Relaxed surfaces of CaUSb2 (R-3m)

Miller indices refer to the conventional cell with roughly a = 4.5 Å, c = 21.9 Å. A slab's termination, or an adsorbate's site, needn't be the most stable one. Unless it was free, the lattice is the bulk crystal's, which may come from another functional.

A (10-14) slab (16 Ca, 32 Sb and 16 U atoms), relaxed in r2SCAN:
64
Lattice="8.9977 0 0 4.4979 17.9519 0 0 0 25.0363" pbc="T T F"
Sb 2.267 6.594 7.586
Sb 6.765 6.594 7.586
Sb 6.752 15.572 7.595
Sb 11.251 15.572 7.595
Sb 2.28 1.887 7.752
Sb 6.779 1.887 7.752
Ca 4.521 4.275 7.838
Ca 9.02 4.275 7.838
Sb 6.738 10.862 7.75
Sb 11.237 10.862 7.75
Ca 4.499 13.251 7.84
Ca 8.998 13.251 7.84
U 4.504 8.683 7.883
U 9.003 8.683 7.883
U 4.514 17.662 7.89
U 9.013 17.662 7.89
U 2.26 2.012 10.906
U 6.759 2.012 10.906
Ca 2.254 6.496 10.857
Ca 6.753 6.496 10.857
Sb 4.514 8.819 10.941
Sb 9.013 8.819 10.941
U 6.756 10.987 10.904
U 11.255 10.987 10.904
Ca 6.761 15.473 10.867
Ca 11.26 15.473 10.867
Sb 4.501 17.797 10.949
Sb 9 17.797 10.949
Sb 4.51 4.17 11.012
Sb 9.009 4.17 11.012
Sb 4.505 13.147 11.014
Sb 9.004 13.147 11.014
Sb 2.256 2.133 14.024
Sb 6.755 2.133 14.024
Sb 6.759 11.107 14.022
Sb 11.258 11.107 14.022
U 4.507 4.291 14.131
U 9.005 4.291 14.131
Sb 2.265 6.458 14.087
Sb 6.763 6.458 14.087
U 4.509 13.267 14.133
U 9.008 13.267 14.133
Sb 6.75 15.436 14.095
Sb 11.249 15.436 14.095
Ca 4.503 8.782 14.17
Ca 9.002 8.782 14.17
Ca 4.512 17.758 14.179
Ca 9.011 17.758 14.179
U 2.251 6.592 17.147
U 6.75 6.592 17.147
Ca 2.246 2.027 17.198
Ca 6.745 2.027 17.198
Ca 6.766 11.004 17.196
Ca 11.265 11.004 17.196
U 6.76 15.571 17.153
U 11.259 15.571 17.153
Sb 4.486 4.415 17.284
Sb 8.985 4.415 17.284
Sb 4.526 13.393 17.286
Sb 9.025 13.393 17.286
Sb 4.512 8.682 17.441
Sb 9.011 8.682 17.441
Sb 4.499 17.661 17.451
Sb 8.998 17.661 17.451

A (10-17) slab (12 Ca, 24 Sb and 12 U atoms, net moment 0.7 μB), relaxed in r2SCAN:
48
Lattice="8.9977 0 0 -2.2474 11.6007 0 0 0 30.1469" pbc="T T F"
Ca 6.754 11.026 8.002
Sb 0.025 9.09 8.372
Sb 4.478 9.105 8.386
U 2.255 7.135 9.118
U 6.758 7.102 9.095
Sb 0.013 5.052 9.389
Sb 4.507 5.076 9.394
Ca 2.289 3.011 10.297
Ca 6.725 3.017 10.304
Sb -0.005 0.789 10.737
Sb 4.518 0.744 10.784
U 0.041 10.242 11.332
U 4.477 10.225 11.322
Sb 2.265 8.13 12
Sb 6.751 8.174 11.97
Ca 0.001 5.922 12.608
Ca 4.519 5.919 12.609
Sb 2.259 3.722 13.353
Sb 6.763 3.718 13.366
U 0.014 1.594 13.81
U 4.503 1.597 13.817
Sb 4.521 11.113 14.343
Sb 0.005 11.11 14.365
Ca 2.257 8.901 15.073
Ca 6.756 8.901 15.073
Sb -0.007 6.689 15.804
Sb 4.51 6.691 15.782
U 2.258 4.604 16.33
U 6.748 4.607 16.337
Sb -0.001 2.483 16.781
Sb 4.503 2.479 16.794
Ca 2.242 0.282 17.538
Ca 6.76 0.278 17.539
Sb 2.249 9.672 18.147
Sb 6.761 9.627 18.177
U 0.037 7.576 18.825
U 4.473 7.559 18.815
Sb 6.767 5.411 19.41
Sb 2.244 5.456 19.363
Ca 0.036 3.184 19.843
Ca 4.472 3.189 19.85
Sb 2.255 1.124 20.753
Sb 6.749 1.148 20.758
U 2.26 10.666 21.029
U 6.754 10.699 21.052
Sb 0.036 8.697 21.761
Sb 4.489 8.712 21.775
Ca 6.758 6.776 22.145
